Relaxed crystal structures

TaS3 (P-1), relaxed in r2SCAN+rVV10:
{"group": "P-1", "cell": {"a": 4.964, "b": 6.731, "c": 9.166, "alpha": 89.91, "beta": 97.23, "gamma": 89.98}, "sites": [["Ta", "2i", 0.2836, 0.1499, 0.6465], ["Ta", "2i", 0.2865, 0.5966, 0.6559], ["S", "2i", 0.235, 0.3862, 0.437], ["S", "2i", 0.2402, 0.8658, 0.4574], ["S", "2i", 0.5376, 0.3667, 0.838], ["S", "2i", 0.1308, 0.3674, 0.8436], ["S", "2i", 0.5269, 0.8771, 0.8116], ["S", "2i", 0.1195, 0.8764, 0.8129]]}

TaS3 (P21/m), relaxed in r2SCAN+rVV10:
{"group": "P2_1/m", "cell": {"a": 9.562, "b": 3.349, "c": 14.738, "beta": 107.68}, "sites": [["Ta", "2e", 0.0241, 0.25, 0.3815], ["Ta", "2e", 0.339, 0.25, 0.041], ["Ta", "2e", 0.3945, 0.25, 0.7022], ["S", "2e", 0.1265, 0.25, 0.5643], ["S", "2e", 0.4053, 0.25, 0.2238], ["S", "2e", 0.4612, 0.25, 0.9062], ["S", "2e", 0.5847, 0.25, 0.4159], ["S", "2e", 0.7706, 0.25, 0.2535], ["S", "2e", 0.7717, 0.25, 0.5995], ["S", "2e", 0.8251, 0.25, 0.0693], ["S", "2e", 0.8397, 0.25, 0.9315], ["S", "2e", 0.9344, 0.25, 0.7343]]}

TaS2 (Pmma), relaxed in r2SCAN+rVV10:
{"group": "Pmma", "cell": {"a": 18.053, "b": 3.393, "c": 7.972}, "sites": [["Ta", "2a", 0, 0, 0], ["Ta", "4j", 0.1085, 0.5, 0.2149], ["Ta", "2e", 0.25, 0, 0.5068], ["S", "4j", 0.978, 0.5, 0.2236], ["S", "4i", 0.1397, 0, 1.0111], ["S", "4i", 0.1151, 0, 0.449], ["S", "2f", 0.25, 0.5, 0.2761], ["S", "2f", 0.25, 0.5, 0.7147]]}

Ta4S9 (Pmma), relaxed in r2SCAN+rVV10:
{"group": "Pmma", "cell": {"a": 17.857, "b": 3.382, "c": 8.584}, "sites": [["Ta", "2a", 0, 0, 0], ["Ta", "4j", 0.1082, 0.5, 0.2093], ["Ta", "2e", 0.25, 0, 0.5071], ["S", "4j", 0.9764, 0.5, 0.2074], ["S", "4i", 0.1422, 0, 0.0202], ["S", "4i", 0.1102, 0, 0.422], ["S", "2f", 0.25, 0.5, 0.2922], ["S", "4j", 0.1925, 0.5, 0.6886]]}

Ta10S21 (Pmma), relaxed in r2SCAN+rVV10:
{"group": "Pmma", "cell": {"a": 42.931, "b": 3.37, "c": 8.433}, "sites": [["Ta", "2a", 0, 0, 0], ["Ta", "4j", 0.0457, 0.5, 0.2327], ["Ta", "4i", 0.1, 0, 0.5033], ["Ta", "4j", 0.1472, 0.5, 0.7352], ["Ta", "4i", 0.1907, 0, 0.9496], ["Ta", "2f", 0.25, 0.5, 0.2493], ["S", "4j", 0.9898, 0.5, 0.2098], ["S", "4i", 0.0414, 0, 0.4464], ["S", "4j", 0.0885, 0.5, 0.7031], ["S", "4i", 0.1353, 0, 0.9417], ["S", "4j", 0.1915, 0.5, 0.1653], ["S", "4i", 0.0577, 0, 0.0317], ["S", "4j", 0.1039, 0.5, 0.2885], ["S", "4i", 0.1553, 0, 0.5204], ["S", "4j", 0.2055, 0.5, 0.7569], ["S", "2e", 0.25, 0, 0.0309], ["S", "4i", 0.2261, 0, 0.4335]]}
